Relaxed structures: CoAl(110) on TaN(110) (rock salt structure)

The metal film is strained to fit the substrate, and the learned potential PET-MAD placed it. DFT then relaxed the substrate's upper half and the film's two nearest planes, with the rest of the film rigid.

The interface (16 Al, 16 Co, 18 N and 18 Ta atoms), relaxed in r2SCAN+rVV10:
68
Lattice="3.1021 4.387 0 -6.2042 4.387 0 0 0 27.0159" pbc="T T F"
N -3.102 2.274 5.5
N 0 2.274 5.5
N -3.102 6.661 5.5
Ta 0 0.008 5.679
Ta -3.102 4.395 5.679
Ta 0 4.395 5.679
Ta -1.551 2.477 6.866
Ta 1.551 2.477 6.866
Ta -1.551 6.864 6.866
N -4.653 4.756 7.075
N -1.551 4.756 7.075
N 1.551 4.756 7.075
Ta 0 0 8.581
N -3.102 2.193 8.581
N 0 2.193 8.581
Ta -3.102 4.387 8.581
Ta 0 4.387 8.581
N -3.102 6.58 8.581
N -4.639 4.679 10.005
Ta 1.559 2.48 10.109
N -1.51 4.65 10.056
N 1.482 4.667 10.085
Ta -1.554 6.817 10.139
Ta -1.545 2.416 10.172
N 0.075 2.123 11.629
Ta -3.141 4.333 11.565
Ta -6.152 4.367 11.555
N -3.104 6.531 11.639
Ta -0.032 4.363 11.741
N -0.074 6.534 11.706
N -4.657 4.394 12.974
Ta -1.519 2.297 13.095
N 1.661 4.517 13.125
Ta 1.554 2.48 13.175
N -1.697 4.405 13.186
Ta -1.596 6.456 13.228
Al -4.675 4.46 14.95
Co 2.232 4.455 15.199
Co -2.293 4.468 15.28
Co 0.679 2.231 15.411
Al -0.025 4.456 15.419
Co -0.744 6.683 15.441
Al -3.14 6.658 15.489
Al -1.583 2.258 15.696
Al 1.534 3.36 17.427
Co -3.923 5.544 17.441
Al -1.592 5.558 17.439
Al -0.027 1.14 17.456
Al -3.13 3.39 17.466
Co -0.787 3.374 17.539
Co 0.732 5.543 17.546
Co -2.338 7.76 17.451
Al -1.579 2.266 19.515
Co 0.748 2.266 19.515
Al -4.681 4.459 19.515
Co -2.355 4.459 19.515
Al -0.028 4.459 19.515
Co 2.299 4.459 19.515
Al -3.13 6.653 19.515
Co -0.804 6.653 19.515
Al -0.028 1.169 21.508
Al -3.13 3.362 21.508
Co -0.804 3.362 21.508
Al 1.523 3.362 21.508
Co -3.906 5.556 21.508
Al -1.579 5.556 21.508
Co 0.748 5.556 21.508
Co -2.355 7.749 21.508

The substrate's slab alone (18 N and 18 Ta atoms), relaxed in r2SCAN+rVV10:
36
Lattice="3.1021 4.387 0 -6.2042 4.387 0 0 0 27.0159" pbc="T T F"
N -3.102 2.274 5.5
N 0 2.274 5.5
N -3.102 6.661 5.5
Ta 0 0.008 5.679
Ta -3.102 4.395 5.679
Ta 0 4.395 5.679
Ta -1.551 2.477 6.866
Ta 1.551 2.477 6.866
Ta -1.551 6.864 6.866
N -4.653 4.756 7.075
N -1.551 4.756 7.075
N 1.551 4.756 7.075
Ta 0 0 8.581
N -3.102 2.193 8.581
N 0 2.193 8.581
Ta -3.102 4.387 8.581
Ta 0 4.387 8.581
N -3.102 6.58 8.581
Ta -1.539 2.454 10.05
Ta 1.563 2.495 10.049
Ta -1.574 6.867 10.038
N -4.641 4.675 10.149
N -1.55 4.675 10.092
N 1.548 4.682 10.146
N -0.007 2.228 11.588
N -3.116 2.31 11.615
N -3.076 6.687 11.603
Ta -3.044 4.504 11.823
Ta -0.051 4.499 11.78
Ta 0.008 0.123 11.877
Ta 1.566 2.637 13.03
N -4.627 4.535 13.032
Ta -1.549 2.451 13.052
Ta -1.571 6.451 13.085
N 1.548 4.667 13.266
N -1.561 4.481 13.451

The substrate's slab alone (18 N and 18 Ta atoms), relaxed in r2SCAN+rVV10:
36
Lattice="3.1021 4.387 0 -6.2042 4.387 0 0 0 27.0159" pbc="T T F"
N -3.102 2.274 5.5
N 0 2.274 5.5
N -3.102 6.661 5.5
Ta 0 0.008 5.679
Ta -3.102 4.395 5.679
Ta 0 4.395 5.679
Ta -1.551 2.477 6.866
Ta 1.551 2.477 6.866
Ta -1.551 6.864 6.866
N -4.653 4.756 7.075
N -1.551 4.756 7.075
N 1.551 4.756 7.075
Ta 0 0 8.581
N -3.102 2.193 8.581
N 0 2.193 8.581
Ta -3.102 4.387 8.581
Ta 0 4.387 8.581
N -3.102 6.58 8.581
Ta -1.548 2.455 10.079
Ta 1.554 2.455 10.079
N -4.656 4.665 10.104
N -1.553 4.665 10.104
N 1.549 4.665 10.104
Ta -1.548 6.842 10.079
N 0 2.109 11.581
N -3.102 6.496 11.581
N 0 6.496 11.581
Ta -3.109 4.388 11.813
Ta -0.006 4.388 11.813
Ta 3.096 4.387 11.813
Ta -1.552 2.447 12.992
Ta 1.55 2.447 12.992
Ta -1.552 6.834 12.992
N -4.657 4.588 13.179
N -1.554 4.588 13.18
N 1.548 4.588 13.18

The strained film alone (16 Al and 16 Co atoms), relaxed in r2SCAN+rVV10:
32
Lattice="3.1021 4.387 0 -6.2042 4.387 0 0 0 27.0159" pbc="T T F"
Al -1.908 2.572 15.182
Al -5.01 4.766 15.182
Al -0.357 4.766 15.182
Al -3.459 6.959 15.182
Co 0.419 2.572 15.45
Co -2.683 4.765 15.45
Co 1.97 4.765 15.45
Co -1.132 6.959 15.45
Al -0.357 1.475 17.385
Al -3.459 3.668 17.385
Co -1.133 3.668 17.402
Al 1.194 3.668 17.385
Co -4.235 5.861 17.402
Al -1.908 5.862 17.385
Co 0.418 5.861 17.402
Co -2.684 8.055 17.402
Al -1.909 2.571 19.423
Co 0.418 2.571 19.423
Al -5.011 4.764 19.423
Co -2.685 4.764 19.423
Al -0.358 4.764 19.423
Co 1.969 4.764 19.423
Al -3.46 6.958 19.423
Co -1.133 6.958 19.423
Al -0.358 1.474 21.416
Al -3.46 3.668 21.416
Co -1.133 3.668 21.416
Al 1.193 3.668 21.416
Co -4.236 5.861 21.416
Al -1.909 5.861 21.416
Co 0.418 5.861 21.416
Co -2.684 8.055 21.416
